Relaxed structures from a DFT study of Zr-Al divacancy in Zr4Al3 (P6/mmm)

They can include metastable forms and reference structures, such as a clean host or a free molecule. Learned potentials proposed many of the starting structures, and made any amorphous part.

A periodic cell (Al47Zr63), relaxed in r2SCAN:
110
Lattice="5.443 -9.4276 0 -5.443 -9.4276 0 0 0 -21.5278" pbc="T T T"
Al -1.366 -16.487 -21.49
Al -0.011 -14.142 -21.492
Al -4.074 -11.796 -21.49
Al -1.365 -11.796 -21.492
Al 1.359 -11.787 -21.501
Al -2.718 -9.431 -21.505
Al 2.723 -9.425 -21.503
Al -4.082 -7.068 -21.505
Al -1.356 -7.069 -21.499
Al 1.367 -7.061 -21.496
Al 0.013 -4.715 -21.496
Al -1.356 -2.359 -21.503
Zr 2.721 -14.138 -20.108
Zr -5.431 -9.422 -20.113
Zr 0.004 -9.432 -20.108
Zr 2.709 -4.723 -20.004
Zr -0.006 -15.705 -18.778
Zr -0.015 -12.58 -18.779
Zr -2.717 -11.01 -18.778
Zr 2.722 -11 -18.82
Zr -2.735 -7.865 -18.828
Zr 2.712 -7.831 -18.776
Zr 0.04 -6.263 -18.788
Zr 0.018 -3.166 -18.776
Zr 2.695 -14.092 -17.545
Zr 0.031 -9.478 -17.545
Zr -5.419 -9.415 -17.544
Zr 2.688 -4.735 -17.104
Al -1.336 -16.533 -16.12
Al 0.016 -14.144 -16.121
Al -1.354 -11.772 -16.12
Al 1.369 -11.781 -16.144
Al 4.09 -11.766 -16.148
Al -4.099 -11.748 -16.12
Al -2.678 -9.386 -16.14
Al 2.742 -9.433 -16.148
Al -4.023 -7.056 -16.14
Al 1.296 -7.127 -16.123
Al -0.079 -4.743 -16.123
Zr 2.694 -14.093 -14.756
Zr 0.029 -9.478 -14.756
Zr -5.423 -9.417 -14.761
Zr 0.039 -15.734 -13.479
Zr 0.028 -12.555 -13.482
Zr -2.72 -10.956 -13.479
Zr 2.723 -10.999 -13.47
Zr -2.736 -7.866 -13.454
Zr 2.705 -7.884 -13.49
Zr -0.011 -6.293 -13.489
Zr -0.031 -3.144 -13.49
Zr 2.695 -4.73 -12.574
Zr 2.72 -14.139 -12.17
Zr -5.433 -9.423 -12.17
Zr 0.002 -9.432 -12.17
Al 1.356 -16.494 -10.782
Al -0.03 -14.142 -10.82
Al -1.375 -11.812 -10.82
Al 1.355 -11.789 -10.789
Al -2.719 -9.436 -10.782
Al 2.723 -9.419 -10.788
Al -1.352 -7.067 -10.791
Al 1.375 -7.045 -10.821
Al 4.066 -7.045 -10.823
Al 0.031 -4.716 -10.821
Al -1.352 -2.362 -10.788
Al 1.376 -2.385 -10.823
Zr 0.002 -9.428 -9.382
Zr -2.72 -4.714 -9.382
Zr 2.723 -4.715 -9.447
Zr -0.001 -0.002 -9.38
Zr -0.007 -15.709 -8.103
Zr -0.008 -12.576 -8.103
Zr -2.72 -11.009 -8.103
Zr 2.723 -10.999 -8.094
Zr -2.721 -7.857 -8.093
Zr 2.723 -7.847 -8.104
Zr 0.01 -6.281 -8.102
Zr 0.01 -3.148 -8.104
Zr -2.719 -14.141 -6.815
Zr 0.001 -9.427 -6.797
Zr -2.719 -4.715 -6.797
Zr 0.001 -0.001 -6.796
Al -1.361 -16.496 -5.39
Al -0.001 -14.142 -5.39
Al -4.079 -11.787 -5.39
Al -1.361 -11.787 -5.39
Al 1.361 -11.786 -5.388
Al -2.72 -9.429 -5.388
Al 2.723 -9.427 -5.389
Al -4.082 -7.071 -5.388
Al -1.358 -7.071 -5.389
Al 1.364 -7.069 -5.39
Al 0.005 -4.714 -5.39
Al -1.358 -2.358 -5.389
Zr -2.719 -14.141 -3.971
Zr 0.001 -9.427 -3.98
Zr -2.719 -4.715 -3.98
Zr 0.001 -0.001 -3.98
Zr 0 -15.713 -2.677
Zr 0 -12.572 -2.677
Zr -2.72 -11.001 -2.677
Zr 2.723 -10.999 -2.681
Zr -2.72 -7.857 -2.682
Zr 2.723 -7.854 -2.677
Zr 0.004 -6.284 -2.678
Zr 0.004 -3.144 -2.677
Zr -2.719 -14.141 -1.374
Zr 0.002 -9.428 -1.38
Zr -2.72 -4.714 -1.38
Zr 0 -0.001 -1.382

A periodic cell (Al47Zr63), relaxed in r2SCAN:
110
Lattice="5.443 -9.4276 0 -5.443 -9.4276 0 0 0 -21.5278" pbc="T T T"
Al 1.361 -16.495 -21.522
Al -0.003 -14.136 -21.516
Al -4.082 -11.78 -21.514
Al -1.36 -11.778 -21.512
Al 1.356 -11.777 -21.509
Al 4.079 -11.779 -21.516
Al -2.718 -9.424 -21.519
Al 2.716 -9.425 -21.512
Al -1.361 -7.071 -21.511
Al 1.355 -7.072 -21.519
Al 4.078 -7.069 -21.514
Al -0.003 -4.712 -21.522
Zr 2.716 -14.132 -20.108
Zr -5.435 -9.417 -20.11
Zr 0.001 -9.429 -20.069
Zr 2.709 -4.716 -20.11
Zr 0.005 -15.71 -18.813
Zr -0.002 -12.552 -18.798
Zr -2.705 -10.973 -18.793
Zr 2.707 -10.988 -18.798
Zr -2.737 -7.863 -18.825
Zr 2.691 -7.858 -18.793
Zr 0.014 -6.276 -18.825
Zr -0.005 -3.145 -18.813
Zr 2.693 -14.092 -17.529
Zr -5.428 -9.414 -17.526
Zr 2.702 -4.72 -17.526
Zr 0.015 -9.453 -17.418
Al -0.02 -14.138 -16.131
Al -4.074 -11.776 -16.13
Al -1.354 -11.768 -16.086
Al 1.346 -11.758 -16.09
Al 4.089 -11.766 -16.131
Al -2.644 -9.383 -16.079
Al 2.704 -9.425 -16.086
Al -4.032 -7.054 -16.136
Al 1.283 -7.116 -16.079
Al 4.071 -7.074 -16.13
Al -0.039 -4.749 -16.136
Zr 2.695 -14.095 -14.755
Zr -5.416 -9.414 -14.757
Zr 2.696 -4.73 -14.757
Zr 0.068 -9.546 -14.2
Zr 0.012 -15.722 -13.457
Zr 0.002 -3.158 -13.457
Zr 0.009 -12.622 -13.44
Zr -2.741 -11.013 -13.445
Zr 2.762 -11.033 -13.44
Zr -2.75 -7.856 -13.436
Zr 2.743 -7.847 -13.445
Zr 0.014 -6.26 -13.436
Zr -5.425 -9.426 -12.162
Zr -2.715 -4.725 -12.169
Zr 2.711 -4.729 -12.162
Al -1.352 -16.502 -10.777
Al 0.004 -14.154 -10.772
Al -1.373 -11.821 -10.805
Al 1.382 -11.821 -10.806
Al -2.749 -9.433 -10.8
Al 2.759 -9.435 -10.805
Al -4.082 -7.074 -10.774
Al -1.373 -7.05 -10.806
Al 1.379 -7.049 -10.8
Al 0.002 -4.716 -10.774
Al -1.351 -2.367 -10.772
Al 1.36 -2.366 -10.777
Zr 0.004 -9.435 -9.784
Zr -2.718 -4.72 -9.366
Zr 2.725 -4.718 -9.363
Zr 0.003 -0.005 -9.363
Zr 0.003 -15.717 -8.092
Zr 0.003 -12.551 -8.132
Zr -2.699 -10.991 -8.132
Zr 2.704 -10.992 -8.132
Zr -2.699 -7.872 -8.131
Zr 2.704 -7.872 -8.132
Zr 0.002 -6.313 -8.131
Zr 0.003 -3.147 -8.092
Zr 0.002 -9.43 -6.9
Zr -2.72 -4.717 -6.796
Zr 2.724 -4.716 -6.796
Zr 0.001 -0.003 -6.796
Al 0.001 -14.14 -5.404
Al -4.078 -11.784 -5.404
Al -1.353 -11.775 -5.415
Al 1.356 -11.775 -5.415
Al 4.081 -11.785 -5.404
Al -2.708 -9.43 -5.415
Al 2.71 -9.429 -5.415
Al -4.079 -7.074 -5.404
Al -1.353 -7.083 -5.415
Al 1.356 -7.083 -5.415
Al 4.081 -7.074 -5.404
Al 0.001 -4.718 -5.404
Zr 0 -9.427 -4.005
Zr -2.72 -4.715 -3.997
Zr 2.723 -4.714 -3.998
Zr 0 -0.001 -3.998
Zr 0 -15.712 -2.697
Zr -0.001 -12.567 -2.7
Zr -2.72 -10.996 -2.699
Zr 2.719 -10.996 -2.7
Zr -2.72 -7.857 -2.702
Zr 2.718 -7.856 -2.699
Zr 0 -6.287 -2.702
Zr 0 -3.143 -2.697
Zr -2.721 -14.138 -1.399
Zr 2.719 -14.137 -1.397
Zr 0 -9.427 -1.4
Zr 5.44 -9.426 -1.399

A periodic cell (Al47Zr63), relaxed in r2SCAN:
110
Lattice="5.443 -9.4276 0 -5.443 -9.4276 0 0 0 -21.5278" pbc="T T T"
Al -1.358 -16.498 -21.522
Al 0.001 -14.142 -21.523
Al -4.08 -11.784 -21.522
Al -1.359 -11.785 -21.523
Al 1.362 -11.785 -21.52
Al -2.718 -9.426 -21.525
Al 2.724 -9.429 -21.525
Al -4.079 -7.07 -21.525
Al -1.359 -7.071 -21.518
Al -1.36 -2.356 -21.525
Zr -5.43 -9.421 -20.117
Zr 0.002 -9.43 -20.113
Zr -2.722 -4.712 -20.113
Zr 2.715 -4.719 -20.121
Zr 0.01 -15.715 -18.822
Zr 0 -12.571 -18.825
Zr -2.718 -10.991 -18.822
Zr 2.716 -11.003 -18.826
Zr -2.734 -7.865 -18.83
Zr 2.719 -7.862 -18.836
Zr 0.015 -6.277 -18.837
Zr -0.005 -3.143 -18.836
Zr 2.693 -14.094 -17.531
Zr 0.027 -9.478 -17.531
Zr -5.429 -9.421 -17.525
Zr 2.696 -4.729 -17.53
Al 1.323 -7.093 -16.171
Al -0.037 -4.737 -16.171
Al -0.018 -14.148 -16.131
Al -1.374 -11.798 -16.13
Al 1.359 -11.787 -16.123
Al -2.688 -9.398 -16.138
Al 2.731 -9.426 -16.132
Al -4.039 -7.058 -16.138
Al 4.076 -7.072 -16.129
Al -1.354 -2.351 -16.132
Al 1.358 -2.363 -16.129
Zr 2.724 -14.13 -14.742
Zr -5.433 -9.423 -14.735
Zr 0.012 -9.433 -14.742
Zr 2.677 -4.741 -14.743
Zr 0.02 -15.73 -13.456
Zr 0 -12.571 -13.456
Zr -2.726 -10.973 -13.456
Zr 2.715 -11.003 -13.456
Zr -2.744 -7.87 -13.456
Zr 2.695 -7.848 -13.456
Al 0.104 -6.226 -13.456
Zr -0.005 -3.171 -13.456
Zr 2.724 -14.13 -12.169
Zr -5.433 -9.423 -12.176
Zr 0.011 -9.433 -12.169
Zr 2.676 -4.741 -12.168
Al -0.018 -14.148 -10.781
Al -1.374 -11.798 -10.781
Al 1.359 -11.787 -10.789
Al -2.688 -9.398 -10.773
Al 2.731 -9.426 -10.779
Al -4.039 -7.058 -10.773
Al 4.076 -7.072 -10.782
Al -1.354 -2.351 -10.779
Al 1.358 -2.363 -10.782
Al 1.323 -7.093 -10.74
Al -0.037 -4.737 -10.74
Zr 2.693 -14.094 -9.38
Zr 0.027 -9.478 -9.38
Zr -5.429 -9.421 -9.387
Zr 2.696 -4.73 -9.381
Zr 0.009 -15.715 -8.089
Zr 0 -12.571 -8.086
Zr -2.718 -10.991 -8.089
Zr 2.715 -11.003 -8.085
Zr -2.734 -7.865 -8.081
Zr 2.719 -7.862 -8.075
Zr 0.015 -6.277 -8.074
Zr -0.005 -3.143 -8.075
Zr 2.721 -14.14 -6.798
Zr -5.43 -9.421 -6.794
Zr 0.002 -9.43 -6.798
Zr 2.715 -4.719 -6.791
Al -1.358 -16.498 -5.39
Al 0.001 -14.142 -5.389
Al -4.08 -11.784 -5.39
Al -1.359 -11.785 -5.389
Al 1.362 -11.785 -5.392
Al -2.718 -9.426 -5.387
Al 2.724 -9.429 -5.386
Al -4.079 -7.07 -5.386
Al -1.359 -7.071 -5.394
Al 1.361 -7.072 -5.385
Al 0 -4.715 -5.385
Al -1.36 -2.356 -5.386
Zr -2.719 -14.141 -3.983
Zr 0.001 -9.427 -3.986
Zr -2.72 -4.715 -3.986
Zr 0.001 0 -3.983
Zr 0.003 -15.714 -2.692
Zr 0.002 -12.57 -2.692
Zr -2.72 -10.997 -2.692
Zr 2.723 -10.999 -2.692
Zr -2.72 -7.856 -2.692
Zr 2.723 -7.856 -2.692
Zr 0.003 -6.285 -2.692
Zr 0.002 -3.143 -2.692
Zr -2.719 -14.141 -1.4
Zr 0.001 -9.427 -1.398
Zr -2.72 -4.715 -1.398
Zr 0.001 0 -1.4
Al 1.361 -7.072 0.002
Al 0 -4.715 0.002

A periodic cell (Al47Zr63), relaxed in r2SCAN:
110
Lattice="5.443 -9.4276 0 -5.443 -9.4276 0 0 0 -21.5278" pbc="T T T"
Al 1.357 -16.475 -21.507
Al -0.001 -14.123 -21.511
Al -4.089 -11.766 -21.521
Al -1.365 -11.765 -21.512
Al 1.353 -11.772 -21.502
Al 4.066 -11.775 -21.511
Al -2.726 -9.407 -21.508
Al 2.706 -9.414 -21.512
Al 1.345 -7.057 -21.508
Al 4.069 -7.056 -21.521
Al -1.374 -7.049 -21.486
Al -0.018 -4.699 -21.507
Zr -0.012 -18.833 -20.125
Zr -0.014 -9.404 -20.076
Zr 2.708 -4.693 -20.125
Zr 2.709 -14.121 -20.047
Zr -0.032 -15.689 -18.817
Zr 0.003 -12.55 -18.787
Zr -2.72 -10.962 -18.809
Zr 2.702 -10.992 -18.787
Zr -2.732 -7.808 -18.758
Zr 2.689 -7.839 -18.809
Zr -0.037 -6.252 -18.758
Zr -0.004 -3.103 -18.817
Zr -2.715 -14.102 -17.56
Zr 5.406 -9.413 -17.56
Zr -0.013 -9.405 -17.465
Zr 2.713 -14.127 -17.264
Al 1.241 -16.543 -16.215
Al 0.098 -4.632 -16.215
Al -0.043 -14.121 -16.131
Al -4.06 -11.732 -16.135
Al -1.355 -11.739 -16.106
Al 1.33 -11.732 -16.088
Al 4.086 -11.737 -16.131
Al -2.656 -9.351 -16.091
Al 2.679 -9.41 -16.106
Al 1.261 -7.09 -16.091
Al 4.025 -7.064 -16.135
Zr -1.606 -6.646 -15.407
Zr -2.702 -14.145 -14.757
Zr -0.007 -0.019 -14.757
Zr 0.029 -9.478 -14.412
Zr 0.046 -15.74 -13.488
Zr -0.03 -12.616 -13.462
Zr 2.776 -10.996 -13.462
Zr 0 -3.197 -13.488
Zr -2.748 -11.072 -13.43
Zr 2.798 -7.871 -13.43
Zr -2.738 -8.05 -13.3
Zr 0.176 -6.368 -13.3
Zr -2.665 -4.811 -12.531
Zr -2.702 -14.169 -12.152
Zr 0.014 -0.031 -12.152
Al 1.412 -11.873 -10.86
Al -1.318 -16.514 -10.778
Al 0.049 -14.175 -10.817
Al -1.36 -11.852 -10.806
Al 2.78 -9.462 -10.806
Al -4.062 -7.071 -10.774
Al -1.374 -7.047 -10.754
Al -0.01 -4.731 -10.774
Al -1.356 -2.417 -10.817
Al 1.353 -2.402 -10.778
Al -2.759 -9.473 -10.733
Al 1.419 -7.061 -10.733
Zr 0.016 -9.456 -9.832
Zr -2.704 -14.163 -9.359
Zr -2.709 -4.735 -9.427
Zr 0.01 -0.026 -9.359
Zr 0.018 -12.569 -8.155
Zr 2.712 -11.014 -8.155
Zr 0.018 -15.723 -8.103
Zr -2.692 -11.012 -8.13
Zr -2.697 -7.874 -8.123
Zr 2.719 -7.888 -8.13
Zr 0.003 -6.315 -8.123
Zr 0 -3.163 -8.103
Zr 0.008 -9.441 -6.919
Zr -2.715 -14.151 -6.796
Zr -2.716 -4.723 -6.818
Zr 0.005 -0.011 -6.796
Al 0.007 -14.143 -5.411
Al -4.077 -11.79 -5.407
Al -1.348 -11.779 -5.422
Al 1.359 -11.781 -5.426
Al -2.704 -9.434 -5.417
Al 2.711 -9.436 -5.422
Al -4.075 -7.076 -5.405
Al -1.351 -7.087 -5.414
Al 1.358 -7.089 -5.417
Al 4.084 -7.078 -5.407
Al 0 -4.723 -5.405
Al -1.362 -2.364 -5.411
Zr 0.001 -9.43 -4.01
Zr -2.721 -4.715 -3.992
Zr 2.723 -4.716 -3.999
Zr 0.001 -0.003 -3.999
Zr -0.001 -15.706 -2.696
Zr -0.002 -12.562 -2.7
Zr -2.721 -10.992 -2.7
Zr 2.715 -10.993 -2.7
Zr -2.721 -7.852 -2.693
Zr 2.715 -7.853 -2.7
Zr -0.004 -6.283 -2.693
Zr -0.005 -3.138 -2.696
Zr 2.713 -14.127 -1.39
Zr -0.008 -9.414 -1.397
Zr 5.435 -9.414 -1.398
Zr 2.714 -4.701 -1.398

A periodic cell (Al47Zr63), relaxed in r2SCAN:
110
Lattice="5.443 -9.4276 0 -5.443 -9.4276 0 0 0 -21.5278" pbc="T T T"
Al -1.358 -16.496 -21.522
Al 0.002 -14.14 -21.523
Al -4.079 -11.784 -21.522
Al -1.359 -11.784 -21.523
Al 1.362 -11.784 -21.521
Al -2.718 -9.425 -21.525
Al 2.724 -9.427 -21.524
Al -4.078 -7.069 -21.525
Al -1.358 -7.069 -21.519
Al -1.359 -2.355 -21.524
Zr 2.722 -14.138 -20.116
Zr -5.43 -9.42 -20.126
Zr 0.004 -9.429 -20.116
Zr 2.715 -4.718 -20.119
Zr 0.011 -15.714 -18.826
Zr 0.001 -12.569 -18.834
Zr -2.717 -10.988 -18.826
Zr 2.72 -10.999 -18.83
Zr -2.729 -7.861 -18.836
Zr 2.717 -7.857 -18.838
Zr 0.021 -6.273 -18.844
Zr -0.002 -3.146 -18.838
Zr 2.692 -14.093 -17.529
Zr 0.027 -9.477 -17.529
Zr -5.424 -9.417 -17.54
Zr 2.689 -4.732 -17.516
Al 1.313 -7.096 -16.156
Al -0.046 -4.743 -16.156
Al -0.024 -14.149 -16.145
Al -1.38 -11.802 -16.145
Al 1.361 -11.784 -16.144
Al -2.687 -9.397 -16.147
Al 2.739 -9.424 -16.142
Al -4.038 -7.056 -16.147
Al 4.075 -7.075 -16.14
Al 1.353 -2.361 -16.14
Al -1.349 -2.344 -16.142
Zr 2.658 -14.083 -14.758
Zr 0.019 -9.512 -14.758
Zr 2.718 -4.716 -14.752
Zr -5.434 -9.422 -14.743
Zr 0.015 -15.734 -13.464
Zr -0.001 -12.571 -13.463
Zr -2.732 -10.976 -13.464
Zr 2.73 -10.994 -13.461
Zr 2.69 -7.845 -13.467
Zr -0.006 -3.176 -13.467
Zr -2.73 -7.861 -13.444
Zr -2.688 -14.122 -12.165
Zr 2.688 -14.118 -12.17
Zr 0.003 -9.468 -12.17
Zr -5.437 -9.424 -12.177
Al 0.001 -14.144 -10.769
Al -1.362 -11.783 -10.769
Al 1.362 -11.784 -10.768
Al -2.721 -9.422 -10.774
Al 2.72 -9.423 -10.773
Al -4.077 -7.073 -10.774
Al 4.078 -7.073 -10.777
Al -1.357 -2.361 -10.773
Al 1.357 -2.36 -10.777
Al -1.365 -7.073 -10.741
Al 1.366 -7.073 -10.739
Al 0.001 -4.708 -10.739
Zr 0.001 -9.419 -9.387
Zr -2.714 -4.718 -9.387
Zr 2.716 -4.717 -9.389
Zr -0.001 -0.001 -9.367
Zr 0.001 -15.712 -8.079
Zr 0 -12.57 -8.075
Zr -2.721 -10.999 -8.079
Zr 2.721 -10.999 -8.078
Zr -2.726 -7.859 -8.067
Zr 2.726 -7.859 -8.068
Zr 0 -6.285 -8.086
Zr 0.001 -3.137 -8.068
Zr 0 -9.426 -6.79
Zr -2.72 -4.715 -6.79
Zr 2.722 -4.714 -6.79
Zr 0 0 -6.783
Al -1.36 -16.497 -5.382
Al 0.001 -14.141 -5.383
Al -4.081 -11.784 -5.382
Al -1.36 -11.784 -5.383
Al 1.361 -11.784 -5.383
Al -2.72 -9.428 -5.381
Al 2.722 -9.428 -5.382
Al -4.082 -7.07 -5.381
Al -1.36 -7.07 -5.382
Al 1.361 -7.07 -5.381
Al 0.001 -4.714 -5.381
Al -1.361 -2.357 -5.382
Zr 0 -9.426 -3.982
Zr -2.72 -4.715 -3.982
Zr 2.722 -4.714 -3.982
Zr 0.001 0 -3.98
Zr 0.002 -15.711 -2.689
Zr 0.002 -12.569 -2.688
Zr -2.719 -10.998 -2.689
Zr 2.723 -10.998 -2.689
Zr -2.72 -7.855 -2.689
Zr 2.722 -7.855 -2.689
Zr 0.002 -6.284 -2.69
Zr 0.002 -3.143 -2.689
Zr -2.719 -14.14 -1.399
Zr -5.441 -9.426 -1.4
Zr 0.002 -9.427 -1.396
Zr -2.72 -4.713 -1.396
Al 1.362 -7.071 0.001
Al 0.001 -4.713 0.001

A periodic cell (Al47Zr63), relaxed in r2SCAN:
110
Lattice="5.443 -9.4276 0 -5.443 -9.4276 0 0 0 -21.5278" pbc="T T T"
Al 1.361 -16.477 -21.485
Al 0.003 -14.123 -21.491
Al -4.087 -11.768 -21.503
Al -1.359 -11.759 -21.488
Al 1.351 -11.767 -21.475
Al 4.065 -11.777 -21.491
Al -2.715 -9.409 -21.484
Al 2.698 -9.417 -21.488
Al -1.368 -7.059 -21.457
Al 1.341 -7.067 -21.484
Al 4.07 -7.058 -21.503
Al -0.018 -4.703 -21.485
Zr 5.432 -9.409 -20.124
Zr 2.711 -4.694 -20.124
Zr 2.711 -14.124 -20.032
Zr -0.012 -9.407 -20.002
Zr -0.028 -15.685 -18.813
Zr -0.001 -12.535 -18.753
Zr -2.705 -10.957 -18.781
Zr 2.691 -10.98 -18.753
Zr 2.677 -7.849 -18.781
Zr -0.01 -3.105 -18.813
Zr -2.709 -7.828 -18.714
Zr -0.031 -6.282 -18.714
Zr -2.719 -14.107 -17.577
Zr 5.412 -9.413 -17.577
Zr 2.714 -14.128 -17.275
Zr -0.028 -9.379 -17.139
Al 1.232 -16.537 -16.2
Al 0.098 -4.622 -16.2
Al -0.046 -14.13 -16.142
Al -1.389 -11.79 -16.122
Al 1.349 -11.765 -16.076
Al -4.075 -11.742 -16.147
Al 4.095 -11.739 -16.142
Al -2.755 -9.373 -16.107
Al 2.74 -9.406 -16.122
Al 4.041 -7.056 -16.147
Al 1.33 -7.015 -16.107
Zr -1.585 -6.681 -15.476
Zr -2.695 -14.13 -14.766
Zr 5.42 -9.445 -14.766
Zr 0.035 -15.732 -13.5
Zr -0.03 -12.619 -13.498
Zr -2.749 -11.064 -13.469
Zr 2.779 -10.997 -13.498
Zr 2.792 -7.865 -13.469
Zr 0 -3.183 -13.5
Zr -2.782 -8.023 -13.354
Zr 0.175 -6.316 -13.354
Zr 0.03 -9.48 -12.756
Zr -2.672 -4.8 -12.56
Zr -5.424 -9.455 -12.155
Zr 2.736 -4.743 -12.155
Al 1.377 -11.812 -10.886
Al -1.335 -16.521 -10.8
Al 0.049 -14.159 -10.838
Al -1.325 -11.796 -10.836
Al -2.689 -9.469 -10.78
Al 2.713 -9.464 -10.836
Al -4.05 -7.075 -10.798
Al -1.34 -7.107 -10.806
Al 1.381 -7.119 -10.78
Al -0.012 -4.744 -10.798
Al -1.37 -2.408 -10.838
Al 1.367 -2.39 -10.8
Zr 0.019 -9.46 -9.509
Zr -2.708 -4.737 -9.459
Zr -2.703 -14.162 -9.376
Zr 0.009 -0.027 -9.376
Zr 0.02 -15.724 -8.116
Zr 0.019 -12.58 -8.134
Zr -2.698 -11.014 -8.117
Zr 2.72 -11.02 -8.134
Zr -2.701 -7.873 -8.114
Zr 2.723 -7.884 -8.117
Zr 0.004 -6.311 -8.114
Zr 0 -3.166 -8.116
Zr 0.007 -9.44 -6.841
Zr -2.715 -4.725 -6.832
Zr 2.728 -4.725 -6.804
Zr 0.007 -0.012 -6.804
Al 0.008 -14.147 -5.402
Al -1.352 -11.788 -5.402
Al 1.364 -11.79 -5.406
Al -2.712 -9.434 -5.398
Al 2.72 -9.437 -5.402
Al -4.075 -7.075 -5.398
Al -1.355 -7.08 -5.397
Al 1.362 -7.082 -5.398
Al 4.086 -7.078 -5.399
Al 0 -4.723 -5.398
Al -1.36 -2.366 -5.402
Al 1.365 -2.364 -5.399
Zr 0.002 -9.431 -3.978
Zr -2.72 -4.717 -3.979
Zr 2.723 -4.717 -3.986
Zr 0.002 -0.003 -3.986
Zr 0 -15.708 -2.682
Zr 0 -12.564 -2.678
Zr -2.721 -10.993 -2.679
Zr 2.717 -10.996 -2.678
Zr -2.721 -7.852 -2.671
Zr 2.716 -7.854 -2.679
Zr -0.004 -6.283 -2.671
Zr -0.004 -3.14 -2.682
Zr 2.714 -14.129 -1.368
Zr -0.007 -9.416 -1.369
Zr 5.437 -9.417 -1.38
Zr 2.715 -4.703 -1.38

A periodic cell (Al47Zr63), relaxed in r2SCAN:
110
Lattice="5.443 -9.4276 0 -5.443 -9.4276 0 0 0 -21.5278" pbc="T T T"
Al -0.009 -14.144 -21.516
Al -1.364 -11.78 -21.506
Al 1.344 -11.779 -21.5
Al 4.068 -11.79 -21.516
Al -2.718 -9.434 -21.515
Al 2.698 -9.435 -21.506
Al -4.087 -7.079 -21.523
Al -1.364 -7.089 -21.503
Al 1.343 -7.09 -21.514
Al 4.07 -7.08 -21.518
Al -0.012 -4.726 -21.523
Al 1.354 -2.363 -21.518
Zr 2.71 -14.146 -20.117
Zr 5.439 -9.432 -20.132
Zr 2.706 -4.725 -20.132
Zr -0.01 -9.435 -20.003
Zr 0.002 -15.721 -18.832
Zr -0.011 -12.551 -18.789
Zr -2.711 -10.982 -18.795
Zr 2.688 -10.992 -18.789
Zr -2.738 -7.893 -18.817
Zr 2.679 -7.87 -18.795
Zr 0.017 -6.302 -18.817
Zr -0.016 -3.161 -18.832
Zr 5.434 -9.432 -17.565
Zr 2.708 -4.721 -17.565
Zr 2.706 -14.14 -17.549
Zr -0.017 -9.424 -17.115
Al -1.353 -16.502 -16.164
Al -0.02 -14.157 -16.163
Al -4.051 -7.07 -16.161
Al -0.038 -4.753 -16.16
Al -1.358 -2.36 -16.162
Al 1.338 -2.378 -16.164
Al -1.395 -11.828 -16.131
Al 1.363 -11.813 -16.141
Al -2.775 -9.434 -16.132
Al 2.754 -9.432 -16.131
Al 1.371 -7.04 -16.131
Zr 2.678 -14.09 -14.767
Zr 2.702 -4.726 -14.77
Zr 0 -0.001 -14.77
Zr -0.004 -15.723 -13.487
Zr -0.003 -12.619 -13.497
Zr -2.746 -11.003 -13.503
Zr 2.745 -11.033 -13.496
Zr -2.773 -7.855 -13.488
Zr 2.718 -7.849 -13.502
Zr 0.004 -6.252 -13.486
Zr -0.009 -3.157 -13.487
Zr -0.006 -9.438 -12.588
Zr -2.728 -4.725 -12.191
Zr 2.707 -4.727 -12.181
Zr -0.001 -0.005 -12.181
Al -0.007 -14.142 -10.801
Al -1.352 -11.767 -10.835
Al 1.338 -11.768 -10.838
Al 4.067 -11.79 -10.801
Al -2.698 -9.434 -10.834
Al 2.683 -9.437 -10.835
Al -4.082 -7.084 -10.8
Al -1.353 -7.106 -10.84
Al 1.336 -7.106 -10.833
Al 4.066 -7.084 -10.804
Al -0.008 -4.732 -10.799
Al 1.362 -2.361 -10.804
Zr -0.007 -9.436 -9.461
Zr 2.713 -14.149 -9.397
Zr 5.433 -9.437 -9.395
Zr 2.716 -4.721 -9.395
Zr -0.007 -15.721 -8.109
Zr -0.008 -12.569 -8.117
Zr -2.721 -11.002 -8.118
Zr 2.706 -11.002 -8.117
Zr -2.72 -7.869 -8.116
Zr 2.705 -7.869 -8.118
Zr -0.008 -6.303 -8.116
Zr -0.008 -3.152 -8.109
Zr 2.714 -14.15 -6.811
Zr -0.008 -9.435 -6.831
Zr 5.435 -9.436 -6.811
Zr 2.714 -4.721 -6.811
Al 1.353 -16.506 -5.403
Al -0.008 -14.148 -5.403
Al -1.367 -11.789 -5.405
Al 1.351 -11.789 -5.404
Al 4.073 -11.792 -5.403
Al -2.727 -9.435 -5.405
Al 2.71 -9.435 -5.405
Al -1.368 -7.081 -5.405
Al 1.351 -7.081 -5.405
Al 4.073 -7.079 -5.404
Al -0.008 -4.723 -5.403
Al 1.353 -2.364 -5.404
Zr 2.713 -14.15 -3.994
Zr -0.009 -9.434 -3.986
Zr 5.434 -9.436 -3.995
Zr 2.713 -4.721 -3.995
Zr -0.008 -15.72 -2.696
Zr -0.009 -12.575 -2.691
Zr -2.728 -11.004 -2.692
Zr 2.71 -11.005 -2.691
Zr -2.729 -7.865 -2.694
Zr 2.709 -7.864 -2.692
Zr -0.009 -6.295 -2.694
Zr -0.01 -3.151 -2.696
Zr 2.711 -14.147 -1.393
Zr -0.008 -9.437 -1.384
Zr 5.432 -9.435 -1.399
Zr 2.713 -4.72 -1.399
